Relaxed structures: Pnnm FeAs2(010) on I-42m Zr3GeO8(101)

4 cells of FeAs2(010) on 2 of Zr3GeO8(101), with [100] along [010]; the film is strained by +1.2% and −4.4% in the plane and +1.1% along its normal. The learned potential PET-MAD placed the film on the substrate, for up to three pairs of terminations. DFT then relaxed up to 6 Å on each side of the interface, with the rest of the substrate held and the rest of the film rigid, and the same atoms of each slab alone.

The interface (64 As, 32 Fe, 8 Ge, 64 O and 24 Zr atoms), relaxed in r2SCAN+rVV10:
192
Lattice="5.0088 0 0 0 11.5923 0 0 0 56" pbc="T T F"
O 1.061 2.664 7.006
O 3.565 8.46 7.006
Ge 2.06 3.693 7.943
Ge 4.564 9.489 7.943
O 1.581 5.371 8.129
O 4.086 11.168 8.129
O 1.59 0.328 8.212
O 4.095 6.124 8.212
Zr 0.092 1.469 8.546
Zr 2.596 7.265 8.546
O 3.669 3.428 8.566
O 1.165 9.224 8.566
O 1.115 3.191 9.515
O 3.619 8.987 9.515
Zr 4.99 5.171 9.675
Zr 2.485 10.967 9.675
O 3.522 1.213 9.972
O 1.017 7.009 9.972
O 1.047 0.801 10.648
O 3.552 6.597 10.648
Zr 2.562 2.693 10.945
Zr 0.058 8.489 10.945
O 4.063 4.005 11.29
O 1.558 9.801 11.29
O 1.45 4.852 11.489
O 3.954 10.649 11.489
Ge 4.995 0.372 12.008
Ge 2.491 6.168 12.008
O 3.94 1.693 12.573
O 1.435 7.489 12.573
O 1.519 2.541 12.665
O 4.023 8.337 12.665
Zr 0 3.825 13.143
Zr 2.504 9.621 13.143
O 1.069 0.003 13.383
O 3.573 5.799 13.383
O 0.986 5.339 14.102
O 3.49 11.135 14.102
Zr 2.504 1.468 14.272
Zr 0 7.264 14.272
O 3.49 3.392 14.443
O 0.986 9.188 14.443
O 1.069 2.933 15.162
O 3.573 8.729 15.162
Zr 2.504 4.907 15.402
Zr 0 10.703 15.402
O 1.519 0.395 15.879
O 4.023 6.191 15.879
O 3.94 1.243 15.972
O 1.435 7.039 15.972
Ge 0 2.55 16.531
Ge 2.504 8.346 16.531
O 3.94 3.857 17.09
O 1.435 9.653 17.09
O 1.519 4.705 17.183
O 4.023 10.501 17.183
Zr 2.504 0.193 17.66
Zr 0 5.989 17.66
O 1.069 2.167 17.9
O 3.573 7.963 17.9
O 3.49 1.707 18.619
O 0.986 7.503 18.619
Zr 2.504 3.632 18.789
Zr 0 9.428 18.789
O 3.49 5.556 18.96
O 0.986 11.353 18.96
O 0.996 5.04 19.599
O 3.633 10.939 19.761
Zr 2.553 7.095 19.897
Zr 4.998 1.247 19.989
O 1.456 2.616 20.363
O 4.06 8.355 20.41
O 3.888 3.379 20.518
O 1.473 9.252 20.567
Ge 4.934 4.755 20.973
Ge 2.512 10.595 21.095
O 1.504 0.374 21.504
O 3.702 5.907 21.497
O 1.294 6.769 21.491
O 4.07 1.193 21.978
Zr 2.456 2.42 22.095
Zr 0.125 8.354 22.25
O 0.923 4.28 22.384
O 3.603 10.145 22.452
Zr 2.295 5.946 23.126
O 1.058 9.997 23.193
O 3.312 3.931 23.381
O 3.68 7.604 23.479
O 1.204 1.862 23.564
Zr 4.895 0.104 23.713
O 1.26 7.551 23.795
Zr 2.591 9.17 24.218
Zr 0.021 3.33 24.308
O 1.048 5.172 24.822
O 4.146 1.574 24.979
O 4.016 10.369 25.065
As 1.698 11.575 26.221
As 1.756 2.83 26.393
As 1.789 5.603 26.44
As 1.65 8.586 26.569
Fe 3.358 1.405 27.122
Fe 3.33 10.154 27.106
Fe 3.304 7.106 27.247
Fe 3.343 4.253 27.297
As 4.991 11.542 27.928
As 4.974 2.812 28.042
As 4.931 5.696 28.029
As 4.844 8.641 28.081
As 2.483 1.367 29.302
As 2.467 10.095 29.301
As 2.49 4.248 29.396
As 2.462 7.176 29.366
Fe 0.861 11.522 30.137
Fe 0.86 2.805 30.185
Fe 0.864 5.72 30.164
Fe 0.838 8.632 30.178
As 4.25 1.365 30.995
As 4.273 4.264 31.036
As 4.263 7.167 31.022
As 4.244 10.085 30.996
As 1.741 2.825 32.332
As 1.741 5.723 32.332
As 1.741 8.621 32.332
As 1.741 11.52 32.332
Fe 3.364 1.37 33.172
Fe 3.364 4.268 33.172
Fe 3.364 7.166 33.172
Fe 3.364 10.064 33.172
As 4.985 2.822 34.015
As 4.985 5.72 34.015
As 4.985 8.618 34.015
As 4.985 11.516 34.015
As 2.48 1.373 35.338
As 2.48 4.271 35.338
As 2.48 7.17 35.338
As 2.48 10.068 35.338
Fe 0.859 2.82 36.183
Fe 0.859 5.718 36.183
Fe 0.859 8.616 36.183
Fe 0.859 11.514 36.183
As 4.243 1.374 37.022
As 4.243 4.272 37.022
As 4.243 7.17 37.022
As 4.243 10.068 37.022
As 1.741 2.825 38.351
As 1.741 5.723 38.351
As 1.741 8.621 38.351
As 1.741 11.52 38.351
Fe 3.364 1.37 39.191
Fe 3.364 4.268 39.191
Fe 3.364 7.166 39.191
Fe 3.364 10.064 39.191
As 4.985 2.822 40.034
As 4.985 5.72 40.034
As 4.985 8.618 40.034
As 4.985 11.516 40.034
As 2.48 1.373 41.357
As 2.48 4.271 41.357
As 2.48 7.17 41.357
As 2.48 10.068 41.357
Fe 0.859 2.82 42.202
Fe 0.859 5.718 42.202
Fe 0.859 8.616 42.202
Fe 0.859 11.514 42.202
As 4.243 1.374 43.041
As 4.243 4.272 43.041
As 4.243 7.17 43.041
As 4.243 10.068 43.041
As 1.752 2.822 44.348
As 1.752 5.721 44.348
As 1.752 8.619 44.348
As 1.752 11.517 44.348
Fe 3.357 1.373 45.185
Fe 3.357 4.271 45.185
Fe 3.357 7.169 45.185
Fe 3.357 10.068 45.185
As 4.973 2.822 46.006
As 4.973 5.72 46.006
As 4.973 8.618 46.006
As 4.973 11.516 46.006
As 2.45 1.374 47.363
As 2.45 4.272 47.363
As 2.45 7.17 47.363
As 2.45 10.068 47.363
Fe 0.787 2.82 48.086
Fe 0.787 5.718 48.086
Fe 0.787 8.616 48.086
Fe 0.787 11.514 48.086
As 4.221 1.378 49.11
As 4.221 4.277 49.11
As 4.221 7.175 49.11
As 4.221 10.073 49.11

The strained slab of Pnnm FeAs2(010) alone (64 As and 32 Fe atoms), relaxed in r2SCAN+rVV10:
96
Lattice="5.0088 0 0 0 11.5923 0 0 0 36" pbc="T T F"
As 1.793 2.779 6.528
As 1.793 5.677 6.528
As 1.793 8.575 6.528
As 1.793 11.473 6.528
Fe 3.359 1.33 7.582
Fe 3.359 4.228 7.582
Fe 3.359 7.126 7.582
Fe 3.359 10.024 7.582
As 0.032 2.779 8.281
As 0.032 5.677 8.281
As 0.032 8.575 8.281
As 0.032 11.473 8.281
As 2.528 1.33 9.663
As 2.528 4.228 9.663
As 2.528 7.126 9.663
As 2.528 10.024 9.663
Fe 0.917 2.779 10.482
Fe 0.917 5.677 10.482
Fe 0.917 8.575 10.482
Fe 0.917 11.473 10.482
As 4.319 1.329 11.321
As 4.319 4.228 11.321
As 4.319 7.126 11.321
As 4.319 10.024 11.321
As 1.8 2.782 12.647
As 1.8 5.68 12.647
As 1.8 8.578 12.647
As 1.8 11.476 12.647
Fe 3.423 1.327 13.487
Fe 3.423 4.225 13.487
Fe 3.423 7.123 13.487
Fe 3.423 10.021 13.487
As 0.036 2.778 14.33
As 0.036 5.676 14.33
As 0.036 8.574 14.33
As 0.036 11.472 14.33
As 2.539 1.33 15.653
As 2.539 4.228 15.653
As 2.539 7.126 15.653
As 2.539 10.024 15.653
Fe 0.918 2.776 16.498
Fe 0.918 5.674 16.498
Fe 0.918 8.572 16.498
Fe 0.918 11.47 16.498
As 4.303 1.33 17.337
As 4.303 4.228 17.337
As 4.303 7.126 17.337
As 4.303 10.024 17.337
As 1.8 2.782 18.666
As 1.8 5.68 18.666
As 1.8 8.578 18.666
As 1.8 11.476 18.666
Fe 3.423 1.327 19.506
Fe 3.423 4.225 19.506
Fe 3.423 7.123 19.506
Fe 3.423 10.021 19.506
As 0.036 2.778 20.349
As 0.036 5.676 20.349
As 0.036 8.574 20.349
As 0.036 11.472 20.349
As 2.539 1.33 21.672
As 2.539 4.228 21.672
As 2.539 7.126 21.672
As 2.539 10.024 21.672
Fe 0.918 2.776 22.517
Fe 0.918 5.674 22.517
Fe 0.918 8.572 22.517
Fe 0.918 11.47 22.517
As 4.303 1.33 23.356
As 4.303 4.228 23.356
As 4.303 7.126 23.356
As 4.303 10.024 23.356
As 1.812 2.779 24.663
As 1.812 5.677 24.663
As 1.812 8.575 24.663
As 1.812 11.473 24.663
Fe 3.416 1.33 25.5
Fe 3.416 4.228 25.5
Fe 3.416 7.126 25.5
Fe 3.416 10.024 25.5
As 0.024 2.779 26.321
As 0.024 5.677 26.321
As 0.024 8.575 26.321
As 0.024 11.473 26.321
As 2.509 1.33 27.678
As 2.509 4.228 27.678
As 2.509 7.126 27.678
As 2.509 10.024 27.678
Fe 0.846 2.776 28.401
Fe 0.846 5.675 28.401
Fe 0.846 8.573 28.401
Fe 0.846 11.471 28.401
As 4.28 1.335 29.425
As 4.28 4.233 29.425
As 4.28 7.131 29.425
As 4.28 10.029 29.425

The interface (64 As, 32 Fe, 8 Ge, 64 O and 24 Zr atoms), relaxed in r2SCAN+rVV10:
192
Lattice="5.0088 0 0 0 11.5923 0 0 0 56" pbc="T T F"
O 3.509 4.927 7.096
O 1.005 10.723 7.096
Zr 2.336 0.657 7.683
O 4.05 1.69 7.653
Zr 4.84 6.453 7.683
O 1.545 7.486 7.653
O 1.604 2.637 7.867
O 4.109 8.433 7.867
Ge 2.518 4.108 8.3
Ge 0.013 9.904 8.3
O 1.154 5.179 8.814
O 3.659 10.975 8.814
O 1.376 0.505 9.371
Zr 4.896 1.923 9.434
O 3.88 6.301 9.371
Zr 2.392 7.719 9.434
O 3.584 3.72 9.705
O 1.079 9.516 9.705
O 0.989 3.226 10.593
O 3.494 9.022 10.593
O 3.561 1.243 10.838
Zr 4.998 5.121 10.815
O 1.056 7.04 10.838
Zr 2.494 10.917 10.815
O 1.225 0.784 11.825
O 3.729 6.58 11.825
Zr 2.47 2.7 11.903
Zr 4.975 8.496 11.903
O 4.023 4.027 12.38
O 1.519 9.823 12.38
O 1.435 4.875 12.472
O 3.94 10.671 12.472
Ge 0 0.386 13.031
Ge 2.504 6.182 13.031
O 3.94 1.693 13.591
O 1.435 7.489 13.591
O 1.519 2.541 13.683
O 4.023 8.337 13.683
Zr 0 3.825 14.161
Zr 2.504 9.621 14.161
O 1.069 0.003 14.4
O 3.573 5.799 14.4
O 0.986 5.339 15.119
O 3.49 11.135 15.119
Zr 2.504 1.468 15.29
Zr 0 7.264 15.29
O 3.49 3.392 15.46
O 0.986 9.188 15.46
O 1.069 2.933 16.179
O 3.573 8.729 16.179
Zr 2.504 4.907 16.419
Zr 0 10.703 16.419
O 1.519 0.395 16.897
O 4.023 6.191 16.897
O 3.94 1.243 16.989
O 1.435 7.039 16.989
Ge 0 2.55 17.548
Ge 2.504 8.346 17.548
O 3.94 3.857 18.108
O 1.435 9.653 18.108
O 1.519 4.705 18.2
O 4.023 10.501 18.2
Zr 2.504 0.193 18.678
Zr 0 5.989 18.678
O 1.069 2.167 18.917
O 3.573 7.963 18.917
O 0.985 7.472 19.601
O 3.489 1.701 19.662
Zr 2.505 3.652 19.793
Zr 0.039 9.424 19.824
O 0.999 11.384 19.94
O 3.491 5.565 19.978
O 1.085 5.137 20.663
Zr 0.004 1.266 20.919
Zr 2.495 7.117 20.934
O 3.771 10.899 20.925
O 1.762 9.178 21.085
O 1.504 2.595 21.388
O 4.162 8.268 21.5
O 3.911 3.424 21.564
Ge 0.077 4.662 22.017
Ge 2.546 10.332 22.185
O 1.643 0.301 22.493
O 4.012 5.941 22.61
O 1.581 6.954 22.849
O 4.153 1.22 22.887
Zr 2.514 2.471 23.2
O 1.242 4.268 23.27
Zr 4.891 8.046 23.378
O 1.17 9.655 23.48
O 3.7 10.024 23.536
Zr 0.222 11.386 23.913
Zr 2.642 5.625 24.216
O 3.38 3.788 24.561
O 1.312 1.673 24.708
O 3.734 7.169 24.909
As 0.774 5.255 26.235
As 0.82 8.094 26.247
As 0.687 2.153 26.363
As 0.781 10.839 26.412
Fe 4.157 3.783 26.94
Fe 4.175 6.699 27.085
Fe 4.181 0.665 27.202
Fe 4.188 9.469 27.269
As 2.614 2.249 27.866
As 2.539 5.18 27.877
As 2.531 8.049 27.954
As 2.592 10.915 28.043
As 0.016 3.732 29.172
As 0.002 6.598 29.244
As 0.01 0.809 29.297
As 0.012 9.479 29.345
Fe 1.63 2.286 30.036
Fe 1.63 5.151 30.06
Fe 1.626 8.027 30.098
Fe 1.628 10.948 30.118
As 3.224 0.822 30.942
As 3.25 3.713 30.883
As 3.24 6.591 30.924
As 3.216 9.492 30.964
As 0.742 2.262 32.248
As 0.742 5.16 32.248
As 0.742 8.058 32.248
As 0.742 10.956 32.248
Fe 4.127 0.806 33.088
Fe 4.127 3.705 33.088
Fe 4.127 6.603 33.088
Fe 4.127 9.501 33.088
As 2.506 2.258 33.931
As 2.506 5.156 33.931
As 2.506 8.054 33.931
As 2.506 10.952 33.931
As 0.003 0.81 35.254
As 0.003 3.708 35.254
As 0.003 6.606 35.254
As 0.003 9.504 35.254
Fe 1.623 2.256 36.099
Fe 1.623 5.154 36.099
Fe 1.623 8.052 36.099
Fe 1.623 10.95 36.099
As 3.248 0.81 36.938
As 3.248 3.708 36.938
As 3.248 6.606 36.938
As 3.248 9.504 36.938
As 0.742 2.262 38.267
As 0.742 5.16 38.267
As 0.742 8.058 38.267
As 0.742 10.956 38.267
Fe 4.127 0.806 39.107
Fe 4.127 3.705 39.107
Fe 4.127 6.603 39.107
Fe 4.127 9.501 39.107
As 2.506 2.258 39.95
As 2.506 5.156 39.95
As 2.506 8.054 39.95
As 2.506 10.952 39.95
As 0.003 0.81 41.273
As 0.003 3.708 41.273
As 0.003 6.606 41.273
As 0.003 9.504 41.273
Fe 1.623 2.256 42.118
Fe 1.623 5.154 42.118
Fe 1.623 8.052 42.118
Fe 1.623 10.95 42.118
As 3.248 0.81 42.957
As 3.248 3.708 42.957
As 3.248 6.606 42.957
As 3.248 9.504 42.957
As 0.73 2.259 44.263
As 0.73 5.157 44.263
As 0.73 8.055 44.263
As 0.73 10.953 44.263
Fe 4.134 0.81 45.101
Fe 4.134 3.708 45.101
Fe 4.134 6.606 45.101
Fe 4.134 9.504 45.101
As 2.518 2.258 45.922
As 2.518 5.157 45.922
As 2.518 8.055 45.922
As 2.518 10.953 45.922
As 0.032 0.81 47.279
As 0.032 3.708 47.279
As 0.032 6.606 47.279
As 0.032 9.504 47.279
Fe 1.695 2.256 48.002
Fe 1.695 5.154 48.002
Fe 1.695 8.053 48.002
Fe 1.695 10.951 48.002
As 3.27 0.815 49.026
As 3.27 3.713 49.026
As 3.27 6.611 49.026
As 3.27 9.509 49.026

The interface (64 As, 32 Fe, 8 Ge, 64 O and 24 Zr atoms), relaxed in r2SCAN+rVV10:
192
Lattice="5.0088 0 0 0 11.5923 0 0 0 56" pbc="T T F"
O 1.464 1.524 6.925
O 3.969 7.32 6.925
O 0.948 4.842 7.258
O 3.452 10.638 7.258
Zr 0.29 3.009 7.588
Zr 2.795 8.805 7.588
Zr 2.461 0.457 8.291
O 3.689 4.409 8.261
Zr 4.965 6.253 8.291
O 1.185 10.205 8.261
O 4.074 1.756 8.755
O 1.57 7.552 8.755
O 1.435 2.845 9.216
O 3.939 8.641 9.216
Ge 2.606 4.138 9.615
Ge 0.102 9.935 9.615
O 1.526 0.383 10.182
O 1.478 5.363 10.172
O 4.031 6.179 10.182
O 3.982 11.159 10.172
Zr 4.998 1.646 10.694
Zr 2.494 7.442 10.694
O 3.621 3.606 10.946
O 1.116 9.402 10.946
O 0.963 3.163 11.722
O 3.467 8.959 11.722
Zr 0.015 5.104 11.85
Zr 2.519 10.9 11.85
O 3.488 1.228 12.001
O 0.983 7.024 12.001
O 1.069 0.769 12.726
O 3.573 6.565 12.726
Zr 2.504 2.743 12.966
Zr 0 8.539 12.966
O 4.023 4.027 13.443
O 1.519 9.823 13.443
O 1.435 4.875 13.536
O 3.94 10.671 13.536
Ge 0 0.386 14.095
Ge 2.504 6.182 14.095
O 3.94 1.693 14.654
O 1.519 2.541 14.747
O 1.435 7.489 14.654
O 4.023 8.337 14.747
Zr 0 3.825 15.224
Zr 2.504 9.621 15.224
O 1.069 0.003 15.464
O 3.573 5.799 15.464
O 0.986 5.339 16.183
O 3.49 11.135 16.183
Zr 2.504 1.468 16.354
Zr 0 7.264 16.354
O 3.49 3.392 16.524
O 0.986 9.188 16.524
O 1.069 2.933 17.243
O 3.573 8.729 17.243
Zr 2.504 4.907 17.483
Zr 0 10.703 17.483
O 1.519 0.395 17.96
O 4.023 6.191 17.96
O 3.94 1.243 18.053
O 1.435 7.039 18.053
Ge 0 2.55 18.612
Ge 2.504 8.346 18.612
O 3.934 3.847 19.153
O 1.425 9.635 19.168
O 1.493 4.731 19.266
O 4.031 10.536 19.304
Zr 2.494 0.23 19.738
Zr 0.001 6.053 19.752
O 1.131 2.13 19.89
O 3.622 7.969 19.941
O 3.515 1.718 20.737
Zr 2.492 3.65 20.821
O 1 7.551 20.818
Zr 4.988 9.446 20.908
O 3.487 5.561 20.986
O 1.034 11.288 21.069
O 1.093 5.107 21.825
O 3.591 10.873 21.88
Zr 5.007 1.178 22.048
Zr 2.502 6.944 22.091
O 1.407 2.605 22.294
O 3.881 8.411 22.485
O 3.741 3.604 22.678
O 1.208 9.388 22.892
Ge 0.066 4.678 23.235
Ge 2.478 10.594 23.239
O 4.123 6.129 23.62
O 1.607 0.45 23.69
O 4.104 1.257 23.754
O 1.558 6.959 23.862
Zr 2.505 2.405 23.968
Zr 4.95 7.984 24.125
O 0.971 3.914 24.515
O 3.483 9.976 24.662
As 3.011 4.349 26.302
As 3.001 7.286 26.282
As 2.862 10.127 26.409
As 2.947 1.498 26.507
Fe 1.361 0.047 27.303
Fe 1.435 5.814 27.281
Fe 1.38 8.673 27.254
Fe 1.379 2.974 27.361
As 4.739 4.404 28.044
As 4.752 7.255 28.048
As 4.777 10.135 28.001
As 4.775 1.501 28.11
As 2.225 0.028 29.41
As 2.231 2.944 29.439
As 2.24 5.831 29.4
As 2.221 8.701 29.388
Fe 3.847 1.476 30.234
Fe 3.849 4.389 30.224
Fe 3.851 7.277 30.226
Fe 3.835 10.164 30.184
As 0.433 0.02 31.065
As 0.435 2.935 31.082
As 0.446 5.832 31.063
As 0.446 8.723 31.061
As 2.964 1.484 32.386
As 2.964 4.382 32.386
As 2.964 7.28 32.386
As 2.964 10.178 32.386
Fe 1.34 0.028 33.226
Fe 1.34 2.926 33.226
Fe 1.34 5.825 33.226
Fe 1.34 8.723 33.226
As 4.728 1.48 34.069
As 4.728 4.378 34.069
As 4.728 7.276 34.069
As 4.728 10.174 34.069
As 2.225 0.032 35.392
As 2.225 2.93 35.392
As 2.225 5.828 35.392
As 2.225 8.726 35.392
Fe 3.845 1.478 36.237
Fe 3.845 4.376 36.237
Fe 3.845 7.274 36.237
Fe 3.845 10.172 36.237
As 0.461 0.032 37.076
As 0.461 2.93 37.076
As 0.461 5.828 37.076
As 0.461 8.726 37.076
As 2.964 1.484 38.405
As 2.964 4.382 38.405
As 2.964 7.28 38.405
As 2.964 10.178 38.405
Fe 1.34 0.028 39.245
Fe 1.34 2.926 39.245
Fe 1.34 5.825 39.245
Fe 1.34 8.723 39.245
As 4.728 1.48 40.088
As 4.728 4.378 40.088
As 4.728 7.276 40.088
As 4.728 10.174 40.088
As 2.225 0.032 41.412
As 2.225 2.93 41.412
As 2.225 5.828 41.412
As 2.225 8.726 41.412
Fe 3.845 1.478 42.256
Fe 3.845 4.376 42.256
Fe 3.845 7.274 42.256
Fe 3.845 10.172 42.256
As 0.461 0.032 43.095
As 0.461 2.93 43.095
As 0.461 5.828 43.095
As 0.461 8.726 43.095
As 2.952 1.481 44.402
As 2.952 4.379 44.402
As 2.952 7.277 44.402
As 2.952 10.175 44.402
Fe 1.347 0.032 45.239
Fe 1.347 2.93 45.239
Fe 1.347 5.828 45.239
Fe 1.347 8.726 45.239
As 4.74 1.48 46.06
As 4.74 4.378 46.06
As 4.74 7.276 46.06
As 4.74 10.175 46.06
As 2.254 0.032 47.417
As 2.254 2.93 47.417
As 2.254 5.828 47.417
As 2.254 8.726 47.417
Fe 3.917 1.478 48.14
Fe 3.917 4.376 48.14
Fe 3.917 7.274 48.14
Fe 3.917 10.173 48.14
As 0.483 0.037 49.164
As 0.483 2.935 49.164
As 0.483 5.833 49.164
As 0.483 8.731 49.164
